Relaxed structures: P-3m1 TiSe2(0001) on P-4m2 InGaAs2(100) [zincblende (110)]

12 cells of TiSe2(0001) on 5 of InGaAs2(100), with [1-210] along [02-1]; the film is strained by −1.8% and −4.6% in the plane and +2.3% along its normal. The learned potential PET-MAD placed the film on the substrate, for up to three pairs of terminations. DFT then relaxed up to 6 Å on each side of the interface, with the rest of the substrate held and the rest of the film rigid, and the same atoms of each slab alone.

The interface (60 As, 30 Ga, 30 In, 48 Se and 24 Ti atoms), relaxed in r2SCAN+rVV10:
192
Lattice="-8.2574 5.929 0 -4.1287 -11.8581 0 0 0 50.4" pbc="T T F"
As -4.133 -10.386 7.511
As -8.261 -4.457 7.511
As -4.133 -4.457 7.511
As -8.261 1.472 7.511
As -4.133 1.472 7.511
Ga -6.197 -9.287 8.28
Ga -10.325 -3.358 8.28
Ga -6.197 -3.358 8.28
Ga -2.068 -3.358 8.28
Ga -6.197 2.571 8.28
In -4.128 -11.829 9.746
In -8.256 -5.9 9.746
In -4.128 -5.9 9.746
In -8.256 0.029 9.746
In -4.128 0.029 9.746
As -6.194 -7.513 9.941
As -10.323 -1.583 9.941
As -6.194 -1.583 9.941
As -2.065 -1.583 9.941
As -6.194 4.346 9.941
As -4.127 -10.293 11.917
As -8.255 -4.364 11.917
As -4.127 -4.364 11.917
As -8.255 1.565 11.917
As -4.127 1.565 11.917
Ga -6.191 -8.914 11.982
Ga -10.32 -2.985 11.982
Ga -6.191 -2.985 11.982
Ga -2.063 -2.985 11.982
Ga -6.191 2.944 11.982
As -6.193 -7.531 14.018
In -8.257 -5.929 14.018
In -4.129 -5.929 14.018
As -10.322 -1.602 14.018
As -6.193 -1.602 14.018
As -2.064 -1.602 14.018
In -8.257 0 14.018
In -4.129 0 14.018
In 0 0 14.018
As -6.193 4.327 14.018
As -4.129 -10.256 16.082
Ga -6.193 -8.893 16.082
As -8.257 -4.327 16.082
As -4.129 -4.327 16.082
Ga -10.322 -2.964 16.082
Ga -6.193 -2.965 16.082
Ga -2.064 -2.965 16.082
As -8.257 1.602 16.082
As -4.129 1.602 16.082
Ga -6.193 2.965 16.082
As -6.193 -7.531 18.146
In -8.257 -5.929 18.146
In -4.129 -5.929 18.146
As -10.322 -1.602 18.146
As -6.193 -1.602 18.146
As -2.064 -1.602 18.146
In -8.257 0 18.146
In -4.129 0 18.146
In 0 0 18.146
As -6.193 4.327 18.146
As -4.129 -10.256 20.211
Ga -6.193 -8.893 20.211
As -8.257 -4.327 20.211
As -4.129 -4.327 20.211
Ga -10.322 -2.964 20.211
Ga -6.193 -2.965 20.211
Ga -2.064 -2.965 20.211
As -8.257 1.602 20.211
As -4.129 1.602 20.211
Ga -6.193 2.965 20.211
As -6.193 -7.531 22.275
In -8.257 -5.929 22.275
In -4.129 -5.929 22.275
As -10.322 -1.602 22.275
As -6.193 -1.602 22.275
As -2.064 -1.602 22.275
In -8.257 0 22.275
In -4.129 0 22.275
In 0 0 22.275
As -6.193 4.327 22.275
As -4.129 -10.256 24.34
Ga -6.193 -8.893 24.34
As -8.257 -4.327 24.34
As -4.129 -4.327 24.34
Ga -10.322 -2.964 24.34
Ga -6.193 -2.965 24.34
Ga -2.064 -2.965 24.34
As -8.257 1.602 24.34
As -4.129 1.602 24.34
Ga -6.193 2.965 24.34
In -4.127 -11.843 26.42
As -6.189 -7.545 26.4
In -8.253 -5.932 26.402
In -4.131 -5.923 26.407
As -10.323 -1.602 26.385
As -6.19 -1.595 26.38
As -2.059 -1.6 26.385
In -8.259 0.011 26.417
In -4.122 0.012 26.412
As -6.196 4.324 26.389
As -4.129 -10.246 28.519
Ga -6.191 -8.855 28.514
As -8.261 -4.296 28.472
As -4.12 -4.291 28.48
Ga -10.328 -2.925 28.478
Ga -6.192 -2.923 28.468
Ga -2.053 -2.906 28.486
As -8.259 1.625 28.504
As -4.131 1.628 28.498
Ga -6.2 3.009 28.488
In -8.266 -6.277 30.135
In -4.119 -6.273 30.146
In -4.131 -0.353 30.169
In -8.263 -0.346 30.196
In -8.246 5.583 30.238
As -6.199 -1.811 30.646
As -6.194 -7.702 30.68
As -10.32 -1.814 30.661
As -2.067 -1.817 30.686
As -6.179 4.104 30.674
Se -8.626 -3.83 33.65
Se -8.293 -0.361 33.648
Se -6.216 -9.272 33.72
Se -3.152 -7.783 33.715
Se -8.957 -7.286 33.698
Se -5.863 -5.801 33.706
Se -11.746 -5.313 33.654
Se -2.788 -4.318 33.68
Se -5.509 -2.351 33.732
Se -5.171 1.107 33.661
Se -7.958 3.092 33.669
Se -2.438 -0.854 33.75
Ti -10.592 -3.651 35.233
Ti -7.485 -2.186 35.232
Ti -10.259 -0.204 35.245
Ti -7.152 1.291 35.224
Ti -6.802 4.731 35.235
Ti -5.098 -7.622 35.292
Ti -7.845 -5.633 35.258
Ti -4.744 -4.159 35.292
Ti -1.648 -2.675 35.277
Ti -4.408 -0.703 35.287
Ti -1.312 0.784 35.298
Ti -4.045 2.758 35.26
Se -4.276 -9.438 36.837
Se -7.059 -7.45 36.835
Se -3.944 -5.972 36.842
Se -9.812 -5.479 36.801
Se -6.72 -3.992 36.825
Se -9.45 -2.024 36.794
Se -0.494 -1.04 36.829
Se -6.384 -0.529 36.809
Se -9.104 1.423 36.809
Se -6.024 2.914 36.8
Se -3.598 -2.518 36.85
Se -3.274 0.951 36.851
Se -6.333 -9.278 39.942
Se -3.237 -7.796 39.942
Se -9.086 -7.302 39.942
Se -5.989 -5.819 39.942
Se -11.838 -5.325 39.942
Se -2.893 -4.337 39.942
Se -8.742 -3.843 39.942
Se -5.645 -2.361 39.942
Se -2.549 -0.879 39.942
Se -8.398 -0.385 39.942
Se -5.301 1.098 39.942
Se -8.054 3.074 39.942
Ti -5.199 -7.647 41.504
Ti -7.952 -5.671 41.504
Ti -4.855 -4.189 41.504
Ti -10.704 -3.695 41.504
Ti -1.758 -2.706 41.504
Ti -7.607 -2.212 41.504
Ti -4.511 -0.73 41.504
Ti -10.36 -0.236 41.504
Ti -1.414 0.752 41.504
Ti -7.263 1.246 41.504
Ti -4.167 2.729 41.504
Ti -6.919 4.705 41.504
Se -4.407 -9.454 43.067
Se -7.16 -7.478 43.067
Se -4.063 -5.996 43.067
Se -9.912 -5.502 43.067
Se -6.816 -4.019 43.067
Se -3.719 -2.537 43.067
Se -9.568 -2.043 43.067
Se -0.623 -1.055 43.067
Se -6.472 -0.561 43.067
Se -3.375 0.921 43.067
Se -9.224 1.416 43.067
Se -6.127 2.898 43.067

The strained slab of P-3m1 TiSe2(0001) alone (48 Se and 24 Ti atoms), relaxed in r2SCAN+rVV10:
72
Lattice="-8.2574 5.929 0 -4.1287 -11.8581 0 0 0 22.4" pbc="T T F"
Se -6.21 -9.263 6.464
Se -3.113 -7.781 6.464
Se -8.963 -7.287 6.465
Se -5.866 -5.804 6.465
Se -11.715 -5.311 6.465
Se -2.769 -4.322 6.466
Se -8.618 -3.828 6.465
Se -5.522 -2.346 6.466
Se -2.426 -0.864 6.465
Se -8.273 -0.369 6.466
Se -5.178 1.113 6.466
Se -7.931 3.089 6.466
Ti -5.077 -7.619 8.035
Ti -7.828 -5.642 8.035
Ti -4.732 -4.159 8.037
Ti -10.581 -3.666 8.036
Ti -1.633 -2.679 8.038
Ti -7.485 -2.182 8.037
Ti -4.387 -0.702 8.037
Ti -10.239 -0.208 8.035
Ti -1.291 0.78 8.035
Ti -7.14 1.275 8.038
Ti -4.044 2.756 8.036
Ti -6.795 4.734 8.037
Se -4.283 -9.433 9.599
Se -7.035 -7.457 9.599
Se -3.938 -5.976 9.6
Se -9.788 -5.481 9.6
Se -6.691 -3.999 9.6
Se -3.595 -2.517 9.601
Se -9.444 -2.022 9.6
Se -0.498 -1.034 9.6
Se -6.347 -0.54 9.601
Se -3.25 0.942 9.6
Se -9.099 1.437 9.601
Se -6.002 2.919 9.6
Se -6.245 -9.271 12.679
Se -3.148 -7.789 12.679
Se -8.997 -7.295 12.679
Se -5.901 -5.813 12.679
Se -11.75 -5.319 12.679
Se -2.804 -4.33 12.679
Se -8.653 -3.836 12.679
Se -5.557 -2.354 12.679
Se -2.46 -0.872 12.679
Se -8.309 -0.378 12.679
Se -5.213 1.105 12.679
Se -7.965 3.081 12.679
Ti -5.111 -7.641 14.242
Ti -7.863 -5.664 14.242
Ti -4.766 -4.182 14.242
Ti -10.615 -3.688 14.242
Ti -1.67 -2.7 14.242
Ti -7.519 -2.205 14.242
Ti -4.422 -0.723 14.242
Ti -10.271 -0.229 14.242
Ti -1.326 0.759 14.242
Ti -7.175 1.253 14.242
Ti -4.078 2.735 14.242
Ti -6.831 4.712 14.242
Se -4.319 -9.448 15.804
Se -7.071 -7.471 15.804
Se -3.975 -5.989 15.804
Se -9.824 -5.495 15.804
Se -6.727 -4.013 15.804
Se -3.631 -2.53 15.804
Se -9.479 -2.036 15.804
Se -0.534 -1.048 15.804
Se -6.383 -0.554 15.804
Se -3.287 0.928 15.804
Se -9.136 1.422 15.804
Se -6.039 2.905 15.804

The interface (60 As, 30 Ga, 30 In, 48 Se and 24 Ti atoms), relaxed in r2SCAN+rVV10:
192
Lattice="-8.2574 5.929 0 -4.1287 -11.8581 0 0 0 50.4" pbc="T T F"
As -6.199 -7.756 7.441
As -10.328 -1.828 7.441
As -6.199 -1.828 7.441
As -2.07 -1.828 7.441
As -6.199 4.101 7.441
In -8.263 -6.349 8.079
In -4.135 -6.349 8.079
In -8.263 -0.42 8.079
In -4.135 -0.42 8.079
In -8.263 5.509 8.079
Ga -6.192 -8.88 9.641
Ga -10.32 -2.951 9.641
Ga -6.192 -2.951 9.641
Ga -2.063 -2.951 9.641
Ga -6.192 2.978 9.641
As -4.128 -10.253 9.688
As -8.257 -4.324 9.688
As -4.128 -4.324 9.688
As -8.257 1.605 9.688
As -4.128 1.605 9.688
As -6.192 -7.551 11.757
In -8.256 -5.935 11.78
In -4.128 -5.935 11.78
As -10.321 -1.622 11.757
As -6.192 -1.622 11.757
As -2.064 -1.622 11.757
In -8.256 -0.006 11.78
In -4.128 -0.006 11.78
As -6.192 4.307 11.757
In -8.256 5.923 11.78
As -4.129 -10.256 13.829
Ga -6.193 -8.893 13.829
As -8.257 -4.327 13.829
As -4.129 -4.327 13.829
Ga -10.322 -2.964 13.829
Ga -6.193 -2.965 13.829
Ga -2.064 -2.965 13.829
As -8.257 1.602 13.829
As -4.129 1.602 13.829
Ga -6.193 2.965 13.829
As -6.193 -7.531 15.893
In -8.257 -5.929 15.893
In -4.129 -5.929 15.893
As -10.322 -1.602 15.893
As -6.193 -1.602 15.893
As -2.064 -1.602 15.893
In -8.257 0 15.893
In -4.129 0 15.893
In 0 0 15.893
As -6.193 4.327 15.893
As -4.129 -10.256 17.958
Ga -6.193 -8.893 17.958
As -8.257 -4.327 17.958
As -4.129 -4.327 17.958
Ga -10.322 -2.964 17.958
Ga -6.193 -2.965 17.958
Ga -2.064 -2.965 17.958
As -8.257 1.602 17.958
As -4.129 1.602 17.958
Ga -6.193 2.965 17.958
As -6.193 -7.531 20.022
In -8.257 -5.929 20.022
In -4.129 -5.929 20.022
As -10.322 -1.602 20.022
As -6.193 -1.602 20.022
As -2.064 -1.602 20.022
In -8.257 0 20.022
In -4.129 0 20.022
In 0 0 20.022
As -6.193 4.327 20.022
As -4.129 -10.256 22.086
Ga -6.193 -8.893 22.086
As -8.257 -4.327 22.086
As -4.129 -4.327 22.086
Ga -10.322 -2.964 22.086
Ga -6.193 -2.965 22.086
Ga -2.064 -2.965 22.086
As -8.257 1.602 22.086
As -4.129 1.602 22.086
Ga -6.193 2.965 22.086
As -6.193 -7.531 24.151
In -8.257 -5.929 24.151
In -4.129 -5.929 24.151
As -10.322 -1.602 24.151
As -6.193 -1.602 24.151
As -2.064 -1.602 24.151
In -8.257 0 24.151
In -4.129 0 24.151
In 0 0 24.151
As -6.193 4.327 24.151
Ga -6.192 -8.908 26.185
Ga -10.324 -2.985 26.183
Ga -6.189 -2.989 26.177
Ga -2.07 -2.986 26.179
As -8.258 1.577 26.243
Ga -6.19 2.949 26.184
As -4.13 -10.286 26.251
As -8.257 -4.359 26.255
As -4.127 -4.368 26.262
As -4.125 1.574 26.251
As -6.192 -7.511 28.235
As -10.328 -1.589 28.234
As -6.187 -1.567 28.206
As -2.066 -1.58 28.219
As -6.192 4.361 28.222
In -4.136 -11.83 28.405
In -8.252 -5.898 28.416
In -4.129 -5.903 28.432
In -8.263 0.017 28.381
In -4.122 0.034 28.407
Ga -6.201 -9.294 29.893
Ga -10.323 -3.373 29.896
Ga -2.069 -3.355 29.882
Ga -6.185 -3.337 29.868
Ga -6.186 2.569 29.867
As -4.139 -10.405 30.646
As -8.236 -4.444 30.638
As -8.254 1.465 30.602
As -4.137 1.462 30.643
As -4.133 -4.437 30.651
Se -6.455 -7.389 33.728
Se -6.119 -3.926 33.74
Se -2.999 -2.445 33.742
Se -5.778 -0.463 33.734
Se -3.689 -9.354 33.799
Se -3.345 -5.911 33.77
Se -9.224 -5.408 33.776
Se -8.871 -1.947 33.76
Se -2.659 1.012 33.759
Se -8.521 1.511 33.82
Se -5.44 2.995 33.751
Se -8.165 4.969 33.765
Ti -5.661 -9.21 35.328
Ti -8.413 -7.228 35.314
Ti -5.307 -5.75 35.303
Ti -2.223 -4.273 35.347
Ti -8.08 -3.783 35.328
Ti -4.983 -2.294 35.298
Ti -1.881 -0.817 35.328
Ti -7.728 -0.317 35.338
Ti -4.624 1.166 35.309
Ti -11.18 -5.268 35.356
Ti -10.821 -1.8 35.37
Ti -7.384 3.141 35.361
Se -4.881 -11.011 36.903
Se -7.632 -9.035 36.88
Se -4.545 -7.546 36.898
Se -10.373 -7.064 36.911
Se -7.28 -5.584 36.877
Se -4.203 -4.092 36.881
Se -10.024 -3.602 36.914
Se -1.102 -2.606 36.91
Se -6.928 -2.124 36.887
Se -3.848 -0.64 36.873
Se -9.685 -0.141 36.917
Se -6.578 1.335 36.899
Se -3.737 -9.412 39.925
Se -6.49 -7.436 39.925
Se -3.393 -5.954 39.925
Se -9.242 -5.46 39.925
Se -6.146 -3.977 39.925
Se -3.049 -2.495 39.925
Se -8.898 -2.001 39.925
Se -5.802 -0.519 39.925
Se -2.705 0.963 39.925
Se -8.554 1.458 39.925
Se -5.458 2.94 39.925
Se -8.21 4.916 39.925
Ti -5.7 -9.264 41.487
Ti -8.452 -7.287 41.487
Ti -5.356 -5.805 41.487
Ti -11.205 -5.311 41.487
Ti -2.259 -4.323 41.487
Ti -8.108 -3.829 41.487
Ti -5.012 -2.346 41.487
Ti -10.861 -1.852 41.487
Ti -1.915 -0.864 41.487
Ti -7.764 -0.37 41.487
Ti -4.668 1.112 41.487
Ti -7.42 3.088 41.487
Se -4.908 -11.071 43.049
Se -7.66 -9.094 43.049
Se -4.564 -7.612 43.049
Se -10.413 -7.118 43.049
Se -7.316 -5.636 43.049
Se -4.22 -4.154 43.049
Se -10.069 -3.66 43.049
Se -1.123 -2.671 43.049
Se -6.972 -2.177 43.049
Se -3.876 -0.695 43.049
Se -9.725 -0.201 43.049
Se -6.628 1.281 43.049
